Relaxed structures from a DFT study of interstitial Ta at the 30° Shockley partial in Si (Fd-3m)

They can include metastable forms and reference structures, such as a clean host or a free molecule. Learned potentials proposed many of the starting structures, and made any amorphous part.

The defect in the dipole's cell (Si576Ta, charge +1), relaxed in r2SCAN:
577
Lattice="20.5541 -18.8822 0.9265 19.5229 18.8822 -0.7957 0 0 15.3992" pbc="T T T"
Si 11.995 9.027 -0.316
Si 27.568 9.825 -0.264
Si 25.38 6.678 -0.171
Si 25.362 9.026 -0.183
Si 14.234 9.811 -0.203
Si 14.261 12.179 -0.183
Si 16.552 3.533 -0.082
Si 23.225 3.533 -0.065
Si 16.501 5.889 -0.149
Si 23.173 5.886 -0.121
Si 18.726 6.669 -0.121
Si 18.708 9.025 -0.138
Si 20.931 9.807 -0.134
Si 20.94 12.164 -0.108
Si 16.502 12.954 -0.119
Si 23.159 12.95 -0.134
Si 23.194 15.306 -0.07
Si 21.018 2.742 -0.04
Si 16.556 15.313 -0.049
Si 18.8 16.107 -0.023
Si 12.38 -0.411 0.141
Si 18.915 -0.397 0.088
Si 14.553 0.389 0.07
Si 21.12 0.388 0.072
Si 12.423 -2.778 0.265
Si 25.744 -2.759 0.263
Si 28.068 -6.669 0.406
Si 10.289 -6.033 0.433
Si 10.284 -3.725 0.434
Ta 30.358 -1.09 0.413
Si 30.326 -5.907 0.514
Si 30.26 -3.537 0.479
Si 8.049 -6.725 0.554
Si 5.878 -2.773 0.668
Si 32.632 -2.696 0.815
Si 5.952 -0.392 0.844
Si 3.787 0.409 0.934
Si 32.816 -0.362 1.082
Si 39.553 -0.408 1.063
Si 37.363 0.402 1.105
Si 4.064 2.763 1.158
Si 6.333 3.528 1.241
Si 6.376 5.892 1.318
Si 33.128 3.614 1.421
Si 33.135 5.953 1.469
Si 8.626 6.643 1.519
Si 28.703 6.717 1.61
Si 28.69 9.056 1.631
Si 10.876 9.829 1.584
Si 9.187 -0.624 1.715
Si 10.951 2.694 1.68
Si 30.922 2.866 1.674
Si 13.137 5.879 1.682
Si 26.506 5.902 1.74
Si 15.358 9.031 1.736
Si 13.175 3.515 1.763
Si 26.544 3.549 1.79
Si 19.843 5.882 1.814
Si 15.368 6.668 1.76
Si 22.06 6.665 1.805
Si 22.039 9.018 1.788
Si 17.59 9.81 1.783
Si 24.254 9.802 1.752
Si 17.608 12.17 1.808
Si 24.255 12.15 1.774
Si 19.837 12.954 1.825
Si 17.681 2.744 1.866
Si 24.349 2.745 1.859
Si 19.898 3.528 1.873
Si 19.887 15.311 1.894
Si 22.113 16.107 1.878
Si 15.598 -0.399 2.044
Si 22.273 -0.402 1.99
Si 11.247 0.367 2.037
Si 17.803 0.392 2.009
Si 24.48 0.392 1.956
Si 17.967 -16.112 2.084
Si 20.193 -15.317 2.07
Si 20.24 -12.96 2.145
Si 20.174 -3.536 2.117
Si 15.725 -2.753 2.129
Si 22.392 -2.754 2.128
Si 28.63 -0.414 2.054
Si 15.825 -12.154 2.196
Si 22.47 -12.178 2.164
Si 15.822 -9.805 2.225
Si 22.485 -9.819 2.196
Si 18.039 -9.024 2.19
Si 24.718 -9.042 2.246
Si 18.014 -6.672 2.179
Si 24.705 -6.68 2.227
Si 13.571 -5.904 2.241
Si 20.232 -5.89 2.171
Si 13.527 -3.552 2.191
Si 26.901 -3.53 2.219
Si 11.388 -9.063 2.346
Si 26.937 -5.893 2.309
Si 9.17 -2.884 2.325
Si 30.86 0.599 2.292
Si 29.199 -9.856 2.407
Si 11.376 -6.725 2.369
Si 29.135 -2.725 2.407
Si 31.459 -6.672 2.492
Si 6.944 -5.957 2.498
Si 6.962 -3.618 2.543
Si 33.699 -5.9 2.656
Si 33.73 -3.532 2.741
Si 7.256 0.365 2.693
Si 35.997 -2.766 2.802
Si 2.718 -0.407 2.853
Si 0.528 0.4 2.901
Si 36.2 -0.403 2.98
Si 34.009 0.434 3.07
Si 7.478 2.705 3.148
Si 34.198 2.793 3.308
Si 32.033 6.721 3.418
Si 9.749 3.431 3.536
Si 9.753 5.823 3.479
Si 29.794 6.032 3.545
Si 11.995 9.026 3.539
Si 29.797 3.725 3.557
Si 11.989 6.645 3.58
Si 14.231 9.815 3.648
Si 27.584 9.809 3.585
Si 14.319 2.736 3.73
Si 27.65 2.815 3.73
Si 16.496 5.884 3.701
Si 23.184 5.883 3.727
Si 18.722 6.666 3.73
Si 25.394 6.675 3.676
Si 18.707 9.023 3.71
Si 25.37 9.025 3.665
Si 20.931 9.808 3.715
Si 14.253 12.186 3.671
Si 20.946 12.165 3.739
Si 16.494 12.961 3.732
Si 23.168 12.952 3.713
Si 21.028 2.742 3.807
Si 16.545 3.526 3.77
Si 23.236 3.529 3.784
Si 16.542 15.322 3.803
Si 23.216 15.309 3.774
Si 18.783 16.109 3.828
Si 18.957 -0.395 3.926
Si 25.523 -0.4 3.932
Si 21.162 0.39 3.91
Si 21.276 -16.115 3.988
Si 16.888 -15.306 4.034
Si 23.518 -15.322 4.016
Si 19.055 -2.749 4.032
Si 12.228 -0.428 4.047
Si 14.441 0.386 3.951
Si 27.685 0.459 3.977
Si 16.917 -12.952 4.104
Si 23.575 -12.963 4.092
Si 19.137 -12.169 4.079
Si 19.145 -9.812 4.111
Si 21.369 -9.032 4.117
Si 21.349 -6.676 4.105
Si 16.903 -5.89 4.105
Si 23.575 -5.898 4.136
Si 16.848 -3.538 4.054
Si 23.526 -3.541 4.072
Si 12.416 -2.774 4.122
Si 25.751 -2.748 4.114
Si 25.817 -12.19 4.16
Si 12.51 -9.83 4.241
Si 25.841 -9.824 4.185
Si 14.715 -9.026 4.161
Si 14.693 -6.678 4.154
Si 28.081 -9.045 4.303
Si 28.089 -6.666 4.261
Si 10.245 -5.914 4.29
Si 10.225 -3.553 4.297
Si 30.36 -3.481 4.341
Si 8.047 -6.726 4.405
Si 30.33 -5.861 4.376
Si 5.919 -2.793 4.51
Si 6.133 -0.431 4.631
Si 32.627 -2.73 4.664
Si 3.926 0.391 4.736
Si 30.878 0.586 4.757
Si 39.458 -0.403 4.924
Si 32.952 -0.396 4.999
Si 37.249 0.402 4.974
Si 4.084 2.755 4.996
Si 6.347 3.518 5.074
Si 6.385 5.886 5.159
Si 33.124 3.62 5.254
Si 33.135 5.956 5.324
Si 30.926 2.853 5.383
Si 8.631 6.642 5.364
Si 10.876 9.831 5.438
Si 10.924 2.68 5.545
Si 13.128 5.868 5.536
Si 28.7 6.721 5.512
Si 28.69 9.059 5.507
Si 13.16 3.5 5.618
Si 26.5 5.91 5.605
Si 15.362 6.661 5.609
Si 15.357 9.025 5.583
Si 22.039 9.017 5.635
Si 17.589 9.807 5.629
Si 24.253 9.799 5.599
Si 24.251 12.147 5.626
Si 17.686 2.746 5.712
Si 24.344 2.747 5.721
Si 19.902 3.528 5.72
Si 26.536 3.56 5.663
Si 19.846 5.882 5.66
Si 22.063 6.664 5.65
Si 17.611 12.168 5.651
Si 19.841 12.954 5.669
Si 19.893 15.312 5.732
Si 22.121 16.109 5.715
Si 15.635 -0.399 5.85
Si 28.977 -0.38 5.787
Si 17.832 0.394 5.831
Si 17.948 -16.116 5.944
Si 20.179 -15.32 5.926
Si 22.249 -0.403 5.867
Si 24.445 0.394 5.856
Si 20.232 -12.962 5.997
Si 15.825 -12.154 6.045
Si 22.463 -12.176 6.017
Si 22.484 -9.817 6.046
Si 18.038 -9.024 6.041
Si 18.012 -6.672 6.033
Si 20.23 -5.891 6.024
Si 13.533 -3.555 6.04
Si 20.175 -3.537 5.969
Si 15.73 -2.753 5.971
Si 22.392 -2.755 5.978
Si 11.092 0.348 5.987
Si 15.822 -9.805 6.077
Si 24.718 -9.039 6.097
Si 24.71 -6.676 6.076
Si 13.576 -5.907 6.083
Si 26.91 -3.523 6.077
Si 11.389 -9.066 6.172
Si 11.379 -6.729 6.17
Si 26.943 -5.889 6.155
Si 29.145 -2.714 6.169
Si 29.201 -9.857 6.255
Si 31.45 -6.672 6.334
Si 9.145 -2.874 6.303
Si 6.938 -5.96 6.352
Si 6.945 -3.623 6.421
Si 33.692 -5.901 6.517
Si 33.737 -3.532 6.6
Si 2.765 -0.403 6.638
Si 7.095 0.394 6.643
Si 35.996 -2.764 6.668
Si 0.567 0.4 6.693
Si 36.145 -0.398 6.907
Si 9.144 -0.622 6.957
Si 33.94 0.43 7.009
Si 7.45 2.723 7.018
Si 34.158 2.789 7.158
Si 9.747 5.828 7.332
Si 32.029 6.722 7.272
Si 9.733 3.44 7.392
Si 29.852 3.539 7.394
Si 29.834 5.903 7.393
Si 11.986 6.645 7.432
Si 11.996 9.023 7.387
Si 27.569 9.825 7.436
Si 16.501 5.889 7.549
Si 25.381 6.681 7.531
Si 25.362 9.027 7.517
Si 14.235 9.808 7.496
Si 14.263 12.175 7.514
Si 14.333 2.737 7.576
Si 27.661 2.767 7.577
Si 16.552 3.533 7.617
Si 23.227 3.531 7.639
Si 23.174 5.885 7.58
Si 18.726 6.669 7.577
Si 18.708 9.025 7.559
Si 20.931 9.807 7.564
Si 20.941 12.164 7.588
Si 16.504 12.952 7.578
Si 23.16 12.951 7.563
Si 16.565 15.311 7.646
Si 23.194 15.307 7.626
Si 27.836 0.42 7.71
Si 21.02 2.742 7.66
Si 18.806 16.107 7.673
Si 21.287 -16.116 7.829
Si 12.381 -0.41 7.84
Si 18.921 -0.397 7.789
Si 25.63 -0.401 7.76
Si 14.553 0.39 7.77
Si 21.128 0.389 7.776
Si 16.861 -15.314 7.89
Si 23.529 -15.325 7.854
Si 23.579 -12.966 7.935
Si 19.131 -12.173 7.931
Si 16.839 -3.536 7.905
Si 23.528 -3.539 7.921
Si 19.047 -2.75 7.881
Si 16.909 -12.957 7.957
Si 25.823 -12.196 8.004
Si 19.144 -9.816 7.961
Si 25.843 -9.827 8.031
Si 14.708 -9.031 8.012
Si 21.369 -9.033 7.968
Si 14.682 -6.681 8.007
Si 21.352 -6.676 7.954
Si 16.893 -5.89 7.956
Si 23.578 -5.896 7.984
Si 12.422 -2.778 7.965
Si 25.754 -2.751 7.964
Si 12.493 -9.814 8.094
Si 28.087 -6.666 8.108
Si 10.289 -6.034 8.133
Si 10.284 -3.725 8.134
Si 28.082 -9.046 8.151
Si 30.322 -5.843 8.213
Si 30.33 -3.452 8.163
Si 8.05 -6.726 8.254
Si 5.878 -2.774 8.365
Si 32.602 -2.721 8.521
Si 5.951 -0.392 8.535
Si 3.786 0.41 8.621
Si 39.556 -0.407 8.746
Si 37.367 0.401 8.787
Si 32.824 -0.378 8.949
Si 4.065 2.763 8.854
Si 6.333 3.528 8.938
Si 6.377 5.893 9.016
Si 33.118 3.612 9.129
Si 33.135 5.951 9.175
Si 8.626 6.645 9.218
Si 28.704 6.716 9.314
Si 28.691 9.055 9.333
Si 10.876 9.836 9.282
Si 9.184 -0.623 9.413
Si 10.951 2.694 9.38
Si 30.915 2.868 9.368
Si 13.138 5.878 9.383
Si 26.505 5.907 9.443
Si 15.36 9.03 9.435
Si 13.175 3.515 9.464
Si 26.545 3.556 9.497
Si 19.843 5.883 9.513
Si 15.369 6.668 9.459
Si 22.06 6.666 9.504
Si 22.038 9.019 9.487
Si 17.592 9.809 9.481
Si 24.253 9.805 9.451
Si 17.611 12.167 9.505
Si 24.253 12.153 9.472
Si 19.84 12.953 9.523
Si 17.681 2.745 9.566
Si 24.352 2.747 9.564
Si 19.898 3.528 9.573
Si 19.893 15.309 9.59
Si 22.117 16.107 9.575
Si 15.598 -0.399 9.743
Si 22.283 -0.399 9.697
Si 28.836 -0.378 9.715
Si 11.245 0.367 9.736
Si 17.804 0.393 9.708
Si 24.493 0.394 9.67
Si 17.967 -16.114 9.783
Si 20.192 -15.318 9.768
Si 20.24 -12.961 9.844
Si 20.172 -3.535 9.814
Si 15.725 -2.752 9.828
Si 22.388 -2.752 9.821
Si 15.824 -12.154 9.899
Si 22.47 -12.179 9.863
Si 15.822 -9.806 9.926
Si 22.485 -9.82 9.895
Si 18.038 -9.025 9.889
Si 24.718 -9.043 9.944
Si 18.014 -6.672 9.878
Si 24.705 -6.681 9.925
Si 13.571 -5.904 9.941
Si 20.231 -5.889 9.87
Si 13.527 -3.551 9.891
Si 26.901 -3.533 9.929
Si 11.388 -9.061 10.047
Si 26.936 -5.895 10.004
Si 9.169 -2.883 10.025
Si 29.125 -2.711 10.015
Si 30.908 0.6 9.964
Si 29.201 -9.855 10.103
Si 11.375 -6.724 10.069
Si 31.454 -6.664 10.166
Si 6.943 -5.956 10.198
Si 6.961 -3.617 10.242
Si 33.703 -5.91 10.355
Si 33.755 -3.547 10.422
Si 7.251 0.365 10.39
Si 36.021 -2.774 10.503
Si 2.729 -0.407 10.542
Si 0.544 0.401 10.585
Si 36.309 -0.419 10.704
Si 34.15 0.392 10.778
Si 7.477 2.705 10.847
Si 34.21 2.768 10.996
Si 32.032 6.723 11.12
Si 9.748 3.431 11.236
Si 9.753 5.823 11.177
Si 29.795 6.027 11.249
Si 11.996 9.028 11.233
Si 29.802 3.718 11.258
Si 11.989 6.646 11.28
Si 14.234 9.813 11.349
Si 27.583 9.81 11.286
Si 14.319 2.736 11.43
Si 27.656 2.801 11.428
Si 16.496 5.885 11.401
Si 23.182 5.885 11.427
Si 18.722 6.667 11.429
Si 25.391 6.682 11.375
Si 18.707 9.024 11.41
Si 25.368 9.03 11.365
Si 20.931 9.809 11.415
Si 14.259 12.183 11.368
Si 20.946 12.166 11.439
Si 16.502 12.953 11.432
Si 23.168 12.953 11.414
Si 21.027 2.744 11.508
Si 16.544 3.527 11.47
Si 23.235 3.531 11.485
Si 16.558 15.311 11.502
Si 23.215 15.311 11.475
Si 18.797 16.106 11.527
Si 18.955 -0.395 11.625
Si 25.553 -0.394 11.65
Si 21.159 0.391 11.609
Si 27.724 0.446 11.613
Si 21.28 -16.114 11.684
Si 16.892 -15.309 11.733
Si 23.521 -15.321 11.714
Si 19.055 -2.749 11.73
Si 12.227 -0.428 11.746
Si 14.44 0.386 11.65
Si 16.92 -12.954 11.804
Si 23.577 -12.962 11.79
Si 19.14 -12.17 11.779
Si 19.145 -9.814 11.811
Si 21.369 -9.033 11.816
Si 21.347 -6.677 11.803
Si 16.903 -5.89 11.804
Si 23.572 -5.899 11.832
Si 16.847 -3.538 11.753
Si 23.511 -3.542 11.766
Si 12.415 -2.774 11.822
Si 25.728 -2.747 11.805
Si 25.819 -12.188 11.858
Si 12.511 -9.829 11.942
Si 25.843 -9.821 11.882
Si 14.715 -9.025 11.861
Si 14.693 -6.677 11.854
Si 28.084 -9.042 12
Si 28.092 -6.661 11.953
Si 10.245 -5.912 11.99
Si 30.331 -5.838 12.05
Si 10.224 -3.552 11.997
Si 30.362 -3.447 11.979
Si 8.047 -6.725 12.106
Si 5.918 -2.792 12.21
Si 32.646 -2.733 12.34
Si 6.131 -0.43 12.332
Si 3.924 0.392 12.437
Si 31.004 0.595 12.437
Si 39.523 -0.409 12.627
Si 33.056 -0.411 12.681
Si 37.343 0.4 12.673
Si 4.084 2.756 12.696
Si 6.347 3.519 12.773
Si 33.139 3.611 12.944
Si 6.385 5.887 12.858
Si 33.141 5.95 13.019
Si 30.941 2.852 13.086
Si 8.632 6.644 13.064
Si 10.877 9.837 13.132
Si 10.923 2.68 13.245
Si 13.128 5.868 13.235
Si 28.7 6.72 13.211
Si 28.69 9.058 13.207
Si 13.159 3.5 13.318
Si 26.537 3.564 13.348
Si 26.498 5.913 13.3
Si 15.362 6.661 13.31
Si 22.062 6.666 13.35
Si 15.357 9.024 13.284
Si 22.038 9.018 13.336
Si 17.591 9.806 13.331
Si 24.252 9.801 13.3
Si 24.25 12.148 13.327
Si 17.685 2.746 13.412
Si 24.345 2.747 13.421
Si 19.9 3.529 13.42
Si 19.845 5.883 13.36
Si 17.612 12.165 13.355
Si 19.842 12.953 13.372
Si 19.895 15.31 13.437
Si 22.123 16.109 13.419
Si 15.633 -0.4 13.549
Si 29.055 -0.4 13.47
Si 17.829 0.394 13.53
Si 24.438 0.392 13.548
Si 17.965 -16.114 13.64
Si 20.19 -15.316 13.625
Si 22.243 -0.403 13.566
Si 20.238 -12.959 13.697
Si 15.828 -12.154 13.743
Si 22.467 -12.174 13.716
Si 22.484 -9.816 13.745
Si 18.039 -9.025 13.741
Si 18.012 -6.672 13.732
Si 20.229 -5.891 13.723
Si 13.533 -3.554 13.74
Si 20.171 -3.537 13.669
Si 15.731 -2.753 13.67
Si 22.386 -2.755 13.676
Si 11.091 0.348 13.687
Si 15.823 -9.805 13.776
Si 24.717 -9.04 13.794
Si 24.705 -6.678 13.772
Si 13.576 -5.907 13.783
Si 26.938 -5.891 13.845
Si 26.865 -3.529 13.762
Si 29.082 -2.73 13.779
Si 11.388 -9.064 13.871
Si 11.379 -6.728 13.869
Si 29.202 -9.855 13.951
Si 31.46 -6.658 14.003
Si 9.144 -2.873 14.003
Si 6.937 -5.959 14.053
Si 6.944 -3.622 14.122
Si 33.702 -5.895 14.215
Si 33.74 -3.524 14.284
Si 7.092 0.394 14.346
Si 36.01 -2.766 14.359
Si 2.777 -0.404 14.35
Si 0.583 0.399 14.411
Si 36.239 -0.41 14.584
Si 34.061 0.424 14.647
Si 9.142 -0.621 14.659
Si 7.449 2.723 14.718
Si 34.177 2.789 14.849
Si 9.746 5.829 15.031
Si 32.03 6.72 14.964
Si 9.733 3.44 15.092
Si 29.867 3.533 15.094
Si 29.835 5.9 15.09
Si 11.985 6.647 15.13
Si 14.332 2.736 15.276
Si 27.667 2.783 15.259
Si 25.616 -0.416 15.445
Si 27.804 0.44 15.387
Si 21.291 -16.115 15.531
Si 16.875 -15.31 15.585
Si 23.532 -15.324 15.556
Si 23.581 -12.965 15.635
Si 19.136 -12.17 15.63
Si 16.839 -3.536 15.605
Si 23.518 -3.542 15.622
Si 19.047 -2.75 15.582
Si 16.915 -12.954 15.654
Si 25.824 -12.196 15.704
Si 19.146 -9.814 15.661
Si 25.841 -9.827 15.73
Si 14.708 -9.031 15.711
Si 21.37 -9.032 15.667
Si 14.682 -6.681 15.706
Si 21.351 -6.676 15.653
Si 16.893 -5.89 15.656
Si 23.578 -5.898 15.683
Si 12.494 -9.816 15.79
Si 28.082 -9.051 15.85
